Relaxed structures from a DFT study of an ordered alloy with Cd on 1 of 8 Ga sites in GaAs (F-43m); neutral Ga7CdAs8 cell of symmetry F-43m, in tension along [111]

They can include metastable forms, forms that only their symmetry keeps from distorting, and reference structures, such as a clean host or a free molecule. Many lattices were held, and may come from another functional.

The crystal with its guest (Ga7CdAs8), relaxed in r2SCAN with the lattice free:
{"group": "F-43m", "cell": {"a": 11.437}, "sites": [["As", "16e", 0.1251, 0.1251, 0.3749], ["As", "16e", 0.1292, 0.1292, 0.8708], ["Cd", "4a", 0, 0, 0], ["Ga", "4b", 0, 0, 0.5], ["Ga", "24g", 0.0013, 0.25, 0.75]]}

The crystal with its guest (Ga7CdAs8), relaxed in r2SCAN with its tensile strain held at 1% and its other strains free:
{"group": "R3m", "cell": {"a": 8.065, "c": 20.007}, "sites": [["As", "3a", 0, 0, 0.129], ["As", "3a", 0, 0, 0.6246], ["As", "9b", 0.1669, 0.3338, 0.458], ["As", "9b", 0.1721, 0.3441, 0.9565], ["Cd", "3a", 0, 0, 0.0013], ["Ga", "3a", 0, 0, 0.5], ["Ga", "9b", 0.0016, 0.5008, 0.9998], ["Ga", "9b", 0.1677, 0.3353, 0.8341]]}

The crystal with its guest (Ga7CdAs8), relaxed in r2SCAN with its tensile strain held at 2.5% and its other strains free:
{"group": "R3m", "cell": {"a": 8.036, "c": 20.304}, "sites": [["As", "3a", 0, 0, 0.129], ["As", "3a", 0, 0, 0.624], ["As", "9b", 0.167, 0.334, 0.4575], ["As", "9b", 0.1717, 0.3434, 0.9559], ["Cd", "3a", 0, 0, 0.003], ["Ga", "3a", 0, 0, 0.4999], ["Ga", "9b", 0.0014, 0.5007, 0], ["Ga", "9b", 0.1677, 0.3353, 0.8346]]}

The crystal with its guest (Ga7CdAs8), relaxed in r2SCAN with its tensile strain held at 5% and its other strains free:
{"group": "R3m", "cell": {"a": 7.993, "c": 20.8}, "sites": [["As", "3a", 0, 0, 0.3767], ["As", "3a", 0, 0, 0.871], ["As", "9b", 0.0008, 0.5004, 0.8764], ["As", "9b", 0.0088, 0.5044, 0.3784], ["Cd", "3a", 0, 0, 0.9943], ["Ga", "3a", 0, 0, 0.4999], ["Ga", "9b", 0.0019, 0.5009, 0.4982], ["Ga", "9b", 0.1673, 0.3347, 0.333]]}

The crystal with its guest (Ga7CdAs8), relaxed in r2SCAN with its tensile strain held at 7.5% and its other strains free:
{"group": "R3m", "cell": {"a": 7.959, "c": 21.295}, "sites": [["As", "3a", 0, 0, 0.3774], ["As", "3a", 0, 0, 0.8705], ["As", "9b", 0.001, 0.5005, 0.8768], ["As", "9b", 0.0073, 0.5036, 0.3789], ["Cd", "3a", 0, 0, 0.9918], ["Ga", "3a", 0, 0, 0.5002], ["Ga", "9b", 0.0011, 0.5006, 0.4978], ["Ga", "9b", 0.1673, 0.3347, 0.3331]]}

The crystal with its guest (Ga7CdAs8), relaxed in r2SCAN with its tensile strain held at 10% and its other strains free:
{"group": "R3m", "cell": {"a": 7.933, "c": 21.79}, "sites": [["As", "3a", 0, 0, 0.3778], ["As", "3a", 0, 0, 0.8693], ["As", "9b", 0.0012, 0.5006, 0.8772], ["As", "9b", 0.0051, 0.5026, 0.3792], ["Cd", "3a", 0, 0, 0.9891], ["Ga", "3a", 0, 0, 0.501], ["Ga", "9b", 0.1668, 0.3337, 0.8308], ["Ga", "9b", 0.1673, 0.3345, 0.3338]]}

The crystal with its guest (Ga7CdAs8), relaxed in r2SCAN with its tensile strain held at 12.5% and its other strains free:
{"group": "R3m", "cell": {"a": 7.915, "c": 22.285}, "sites": [["As", "3a", 0, 0, 0.1316], ["As", "3a", 0, 0, 0.622], ["As", "9b", 0.1674, 0.3349, 0.4563], ["As", "9b", 0.1681, 0.3362, 0.954], ["Cd", "3a", 0, 0, 0.0132], ["Ga", "3a", 0, 0, 0.4983], ["Ga", "9b", 0.0013, 0.5006, 0.9986], ["Ga", "9b", 0.0014, 0.5007, 0.5027]]}

The crystal with its guest (Ga7CdAs8), relaxed in r2SCAN with its tensile strain held at 17.5% and its other strains free:
{"group": "R3m", "cell": {"a": 7.896, "c": 23.276}, "sites": [["As", "3a", 0, 0, 0.1385], ["As", "3a", 0, 0, 0.6188], ["As", "9b", 0.0162, 0.5081, 0.6202], ["As", "9b", 0.1671, 0.3341, 0.4614], ["Cd", "3a", 0, 0, 0.0238], ["Ga", "3a", 0, 0, 0.5021], ["Ga", "9b", 0.0074, 0.5037, 0.9841], ["Ga", "9b", 0.0095, 0.5048, 0.5065]]}

The crystal with its guest (Ga7CdAs8), relaxed in r2SCAN with its tensile strain held at 16.25% and its other strains free:
{"group": "R3m", "cell": {"a": 7.899, "c": 23.028}, "sites": [["As", "3a", 0, 0, 0.1338], ["As", "3a", 0, 0, 0.622], ["As", "9b", 0.0026, 0.5013, 0.6208], ["As", "9b", 0.1678, 0.3357, 0.4578], ["Cd", "3a", 0, 0, 0.0173], ["Ga", "3a", 0, 0, 0.4968], ["Ga", "9b", 0.0024, 0.5012, 0.9949], ["Ga", "9b", 0.0038, 0.5019, 0.5032]]}

The crystal with its guest (Ga7CdAs8), relaxed in r2SCAN with its tensile strain held at 15% and its other strains free:
{"group": "R3m", "cell": {"a": 7.903, "c": 22.781}, "sites": [["As", "3a", 0, 0, 0.3781], ["As", "3a", 0, 0, 0.8673], ["As", "9b", 0.002, 0.501, 0.8762], ["As", "9b", 0.1667, 0.3333, 0.7127], ["Cd", "3a", 0, 0, 0.9846], ["Ga", "3a", 0, 0, 0.5024], ["Ga", "9b", 0.1676, 0.3352, 0.3366], ["Ga", "9b", 0.1679, 0.3359, 0.8304]]}

The crystal with its guest (Ga7CdAs8), relaxed in PBEsol with the lattice free:
{"group": "F-43m", "cell": {"a": 11.411}, "sites": [["As", "16e", 0.1251, 0.1251, 0.3749], ["As", "16e", 0.1288, 0.1288, 0.8712], ["Cd", "4a", 0, 0, 0], ["Ga", "4b", 0, 0, 0.5], ["Ga", "24g", 0.0013, 0.25, 0.75]]}

The crystal with its guest (Ga7CdAs8), relaxed in PBEsol with its tensile strain held at 1% and its other strains free:
{"group": "R3m", "cell": {"a": 8.048, "c": 19.962}, "sites": [["As", "3a", 0, 0, 0.1286], ["As", "3a", 0, 0, 0.6247], ["As", "9b", 0.1669, 0.3338, 0.458], ["As", "9b", 0.1716, 0.3432, 0.9565], ["Cd", "3a", 0, 0, 0.0011], ["Ga", "3a", 0, 0, 0.5001], ["Ga", "9b", 0.0016, 0.5008, 0.9999], ["Ga", "9b", 0.1677, 0.3353, 0.8341]]}

The crystal with its guest (Ga7CdAs8), relaxed in PBEsol with its tensile strain held at 2.5% and its other strains free:
{"group": "R3m", "cell": {"a": 8.017, "c": 20.258}, "sites": [["As", "3a", 0, 0, 0.376], ["As", "3a", 0, 0, 0.8715], ["As", "9b", 0.0006, 0.5003, 0.8758], ["As", "9b", 0.0092, 0.5046, 0.3774], ["Cd", "3a", 0, 0, 0.9972], ["Ga", "3a", 0, 0, 0.4998], ["Ga", "9b", 0.002, 0.501, 0.4988], ["Ga", "9b", 0.1674, 0.3348, 0.3331]]}

The crystal with its guest (Ga7CdAs8), relaxed in PBEsol with its tensile strain held at 5% and its other strains free:
{"group": "R3m", "cell": {"a": 7.97, "c": 20.752}, "sites": [["As", "3a", 0, 0, 0.1286], ["As", "3a", 0, 0, 0.6232], ["As", "9b", 0.1671, 0.3341, 0.4568], ["As", "9b", 0.1706, 0.3412, 0.955], ["Cd", "3a", 0, 0, 0.0056], ["Ga", "3a", 0, 0, 0.5002], ["Ga", "9b", 0.0013, 0.5007, 0.0005], ["Ga", "9b", 0.1675, 0.335, 0.8352]]}

The crystal with its guest (Ga7CdAs8), relaxed in PBEsol with its tensile strain held at 7.5% and its other strains free:
{"group": "R3m", "cell": {"a": 7.933, "c": 21.247}, "sites": [["As", "3a", 0, 0, 0.3775], ["As", "3a", 0, 0, 0.8709], ["As", "9b", 0.001, 0.5005, 0.8771], ["As", "9b", 0.006, 0.503, 0.379], ["Cd", "3a", 0, 0, 0.9918], ["Ga", "3a", 0, 0, 0.4999], ["Ga", "9b", 0.0009, 0.5004, 0.4977], ["Ga", "9b", 0.1673, 0.3347, 0.3329]]}

The crystal with its guest (Ga7CdAs8), relaxed in PBEsol with its tensile strain held at 10% and its other strains free:
{"group": "R3m", "cell": {"a": 7.906, "c": 21.741}, "sites": [["As", "3a", 0, 0, 0.378], ["As", "3a", 0, 0, 0.87], ["As", "9b", 0.0011, 0.5006, 0.8775], ["As", "9b", 0.0038, 0.5019, 0.3793], ["Cd", "3a", 0, 0, 0.9894], ["Ga", "3a", 0, 0, 0.5003], ["Ga", "9b", 0.1668, 0.3337, 0.8306], ["Ga", "9b", 0.1674, 0.3348, 0.3334]]}

The crystal with its guest (Ga7CdAs8), relaxed in PBEsol with its tensile strain held at 12.5% and its other strains free:
{"group": "R3m", "cell": {"a": 7.879, "c": 22.235}, "sites": [["As", "3a", 0, 0, 0.3786], ["As", "3a", 0, 0, 0.8691], ["As", "9b", 0.0012, 0.5006, 0.3794], ["As", "9b", 0.0015, 0.5008, 0.8776], ["Cd", "3a", 0, 0, 0.987], ["Ga", "3a", 0, 0, 0.501], ["Ga", "9b", 0.1675, 0.335, 0.334], ["Ga", "9b", 0.1676, 0.3352, 0.8304]]}

The crystal with its guest (Ga7CdAs8), relaxed in PBEsol with its tensile strain held at 15% and its other strains free:
{"group": "R3m", "cell": {"a": 7.865, "c": 22.729}, "sites": [["As", "3a", 0, 0, 0.3786], ["As", "3a", 0, 0, 0.8681], ["As", "9b", 0.0017, 0.5009, 0.8772], ["As", "9b", 0.1676, 0.3352, 0.7127], ["Cd", "3a", 0, 0, 0.9846], ["Ga", "3a", 0, 0, 0.5018], ["Ga", "9b", 0.1677, 0.3355, 0.3354], ["Ga", "9b", 0.1683, 0.3365, 0.8303]]}

The crystal with its guest (Ga7CdAs8), relaxed in PBEsol with its tensile strain held at 17.5% and its other strains free:
{"group": "R3m", "cell": {"a": 7.857, "c": 23.223}, "sites": [["As", "3a", 0, 0, 0.3793], ["As", "3a", 0, 0, 0.8648], ["As", "9b", 0.0019, 0.5009, 0.8753], ["As", "9b", 0.1719, 0.3439, 0.713], ["Cd", "3a", 0, 0, 0.9798], ["Ga", "3a", 0, 0, 0.5012], ["Ga", "9b", 0.1689, 0.3377, 0.3411], ["Ga", "9b", 0.1699, 0.3398, 0.829]]}

The crystal with its guest (Ga7CdAs8), relaxed in PBEsol with its tensile strain held at 16.25% and its other strains free:
{"group": "R3m", "cell": {"a": 7.86, "c": 22.976}, "sites": [["As", "3a", 0, 0, 0.1332], ["As", "3a", 0, 0, 0.6212], ["As", "9b", 0.0049, 0.5025, 0.6205], ["As", "9b", 0.1676, 0.3352, 0.4568], ["Cd", "3a", 0, 0, 0.0173], ["Ga", "3a", 0, 0, 0.4982], ["Ga", "9b", 0.0028, 0.5014, 0.9959], ["Ga", "9b", 0.0044, 0.5022, 0.5035]]}

The crystal with its guest (Ga7CdAs8), relaxed in PBEsol with its tensile strain held at 17.19% and its other strains free:
{"group": "R3m", "cell": {"a": 7.856, "c": 23.162}, "sites": [["As", "3a", 0, 0, 0.3793], ["As", "3a", 0, 0, 0.8656], ["As", "9b", 0.0016, 0.5008, 0.8758], ["As", "9b", 0.171, 0.3419, 0.7129], ["Cd", "3a", 0, 0, 0.9808], ["Ga", "3a", 0, 0, 0.5011], ["Ga", "9b", 0.1686, 0.3372, 0.3396], ["Ga", "9b", 0.1696, 0.3392, 0.8294]]}

The crystal with its guest (Ga7CdAs8), relaxed in PBEsol with its tensile strain held at 16.88% and its other strains free:
{"group": "R3m", "cell": {"a": 7.858, "c": 23.1}, "sites": [["As", "3a", 0, 0, 0.1339], ["As", "3a", 0, 0, 0.621], ["As", "9b", 0.007, 0.5035, 0.6205], ["As", "9b", 0.1675, 0.3351, 0.4572], ["Cd", "3a", 0, 0, 0.0184], ["Ga", "3a", 0, 0, 0.4984], ["Ga", "9b", 0.0034, 0.5017, 0.9947], ["Ga", "9b", 0.0052, 0.5026, 0.5037]]}

The crystal with its guest (Ga7CdAs8), relaxed in PBEsol with its tensile strain held at 16.63% and its other strains free:
{"group": "R3m", "cell": {"a": 7.858, "c": 23.051}, "sites": [["As", "3a", 0, 0, 0.1336], ["As", "3a", 0, 0, 0.6211], ["As", "9b", 0.0062, 0.5031, 0.6205], ["As", "9b", 0.1675, 0.3351, 0.457], ["Cd", "3a", 0, 0, 0.018], ["Ga", "3a", 0, 0, 0.4984], ["Ga", "9b", 0.0032, 0.5016, 0.9953], ["Ga", "9b", 0.0049, 0.5024, 0.5036]]}

The crystal with its guest (Ga7CdAs8), relaxed in RPBE with the lattice free:
{"group": "F-43m", "cell": {"a": 11.716}, "sites": [["As", "16e", 0.1251, 0.1251, 0.6251], ["As", "16e", 0.129, 0.129, 0.129], ["Cd", "4a", 0, 0, 0], ["Ga", "4b", 0, 0, 0.5], ["Ga", "24g", 0.0017, 0.25, 0.25]]}

The crystal with its guest (Ga7CdAs8), relaxed in RPBE with its tensile strain held at 1% and its other strains free:
{"group": "R3m", "cell": {"a": 8.265, "c": 20.495}, "sites": [["As", "3a", 0, 0, 0.1288], ["As", "3a", 0, 0, 0.6247], ["As", "9b", 0.1669, 0.3337, 0.4581], ["As", "9b", 0.172, 0.3439, 0.9565], ["Cd", "3a", 0, 0, 0.001], ["Ga", "3a", 0, 0, 0.5001], ["Ga", "9b", 0.0021, 0.501, 0.9997], ["Ga", "9b", 0.1679, 0.3358, 0.8342]]}

The crystal with its guest (Ga7CdAs8), relaxed in RPBE with its tensile strain held at 2.5% and its other strains free:
{"group": "R3m", "cell": {"a": 8.238, "c": 20.8}, "sites": [["As", "3a", 0, 0, 0.1286], ["As", "3a", 0, 0, 0.6242], ["As", "9b", 0.1669, 0.3339, 0.4577], ["As", "9b", 0.1717, 0.3435, 0.9559], ["Cd", "3a", 0, 0, 0.0026], ["Ga", "3a", 0, 0, 0.5001], ["Ga", "9b", 0.0018, 0.5009, 0], ["Ga", "9b", 0.168, 0.336, 0.8345]]}

The crystal with its guest (Ga7CdAs8), relaxed in RPBE with its tensile strain held at 5% and its other strains free:
{"group": "R3m", "cell": {"a": 8.198, "c": 21.307}, "sites": [["As", "3a", 0, 0, 0.1287], ["As", "3a", 0, 0, 0.6235], ["As", "9b", 0.1671, 0.3342, 0.4572], ["As", "9b", 0.1712, 0.3424, 0.9551], ["Cd", "3a", 0, 0, 0.0052], ["Ga", "3a", 0, 0, 0.4999], ["Ga", "9b", 0.0015, 0.5007, 0.0002], ["Ga", "9b", 0.1679, 0.3358, 0.8351]]}

The crystal with its guest (Ga7CdAs8), relaxed in RPBE with its tensile strain held at 7.5% and its other strains free:
{"group": "R3m", "cell": {"a": 8.164, "c": 21.814}, "sites": [["As", "3a", 0, 0, 0.377], ["As", "3a", 0, 0, 0.8707], ["As", "9b", 0.0011, 0.5005, 0.8765], ["As", "9b", 0.0075, 0.5037, 0.3787], ["Cd", "3a", 0, 0, 0.9923], ["Ga", "3a", 0, 0, 0.5005], ["Ga", "9b", 0.0016, 0.5008, 0.4979], ["Ga", "9b", 0.1674, 0.3348, 0.3333]]}

The crystal with its guest (Ga7CdAs8), relaxed in RPBE with its tensile strain held at 10% and its other strains free:
{"group": "R3m", "cell": {"a": 8.143, "c": 22.321}, "sites": [["As", "3a", 0, 0, 0.1304], ["As", "3a", 0, 0, 0.6226], ["As", "9b", 0.1673, 0.3346, 0.4567], ["As", "9b", 0.1694, 0.3388, 0.9544], ["Cd", "3a", 0, 0, 0.0103], ["Ga", "3a", 0, 0, 0.4988], ["Ga", "9b", 0.0015, 0.5007, 0.9993], ["Ga", "9b", 0.1668, 0.3336, 0.8356]]}

The crystal with its guest (Ga7CdAs8), relaxed in RPBE with its tensile strain held at 12.5% and its other strains free:
{"group": "R3m", "cell": {"a": 8.124, "c": 22.829}, "sites": [["As", "3a", 0, 0, 0.3773], ["As", "3a", 0, 0, 0.8688], ["As", "9b", 0.0015, 0.5007, 0.8765], ["As", "9b", 0.0032, 0.5016, 0.3791], ["Cd", "3a", 0, 0, 0.9876], ["Ga", "3a", 0, 0, 0.5018], ["Ga", "9b", 0.1671, 0.3343, 0.831], ["Ga", "9b", 0.1675, 0.335, 0.335]]}

The crystal with its guest (Ga7CdAs8), relaxed in RPBE with its tensile strain held at 15% and its other strains free:
{"group": "R3m", "cell": {"a": 8.11, "c": 23.336}, "sites": [["As", "3a", 0, 0, 0.1327], ["As", "3a", 0, 0, 0.6229], ["As", "9b", 0.1667, 0.3333, 0.9545], ["As", "9b", 0.1677, 0.3354, 0.458], ["Cd", "3a", 0, 0, 0.0153], ["Ga", "3a", 0, 0, 0.4967], ["Ga", "9b", 0.0021, 0.5011, 0.9957], ["Ga", "9b", 0.0024, 0.5012, 0.5025]]}

The crystal with its guest (Ga7CdAs8), relaxed in RPBE with its tensile strain held at 17.5% and its other strains free:
{"group": "R3m", "cell": {"a": 8.095, "c": 23.843}, "sites": [["As", "3a", 0, 0, 0.1424], ["As", "3a", 0, 0, 0.6181], ["As", "9b", 0.0015, 0.5008, 0.131], ["As", "9b", 0.026, 0.513, 0.6207], ["Cd", "3a", 0, 0, 0.0293], ["Ga", "3a", 0, 0, 0.5066], ["Ga", "9b", 0.0134, 0.5067, 0.9744], ["Ga", "9b", 0.0153, 0.5076, 0.5085]]}

The crystal with its guest (Ga7CdAs8), relaxed in RPBE with its tensile strain held at 16.25% and its other strains free:
{"group": "R3m", "cell": {"a": 8.105, "c": 23.59}, "sites": [["As", "3a", 0, 0, 0.1371], ["As", "3a", 0, 0, 0.6202], ["As", "9b", 0.012, 0.506, 0.6206], ["As", "9b", 0.1669, 0.3337, 0.4607], ["Cd", "3a", 0, 0, 0.0216], ["Ga", "3a", 0, 0, 0.5012], ["Ga", "9b", 0.0066, 0.5033, 0.9871], ["Ga", "9b", 0.0081, 0.5041, 0.5049]]}

The crystal with its guest (Ga7CdAs8), relaxed in RPBE with its tensile strain held at 15.62% and its other strains free:
{"group": "R3m", "cell": {"a": 8.109, "c": 23.462}, "sites": [["As", "3a", 0, 0, 0.1334], ["As", "3a", 0, 0, 0.623], ["As", "9b", 0.0016, 0.5008, 0.6211], ["As", "9b", 0.1678, 0.3356, 0.4585], ["Cd", "3a", 0, 0, 0.0164], ["Ga", "3a", 0, 0, 0.4963], ["Ga", "9b", 0.0024, 0.5012, 0.9945], ["Ga", "9b", 0.0032, 0.5016, 0.5028]]}

The crystal with its guest (Ga7CdAs8), relaxed in RPBE with its tensile strain held at 14.06% and its other strains free:
{"group": "R3m", "cell": {"a": 8.116, "c": 23.145}, "sites": [["As", "3a", 0, 0, 0.3774], ["As", "3a", 0, 0, 0.8677], ["As", "9b", 0.0009, 0.5005, 0.379], ["As", "9b", 0.0019, 0.5009, 0.8757], ["Cd", "3a", 0, 0, 0.9855], ["Ga", "3a", 0, 0, 0.5026], ["Ga", "9b", 0.1676, 0.3352, 0.3368], ["Ga", "9b", 0.1677, 0.3353, 0.8307]]}
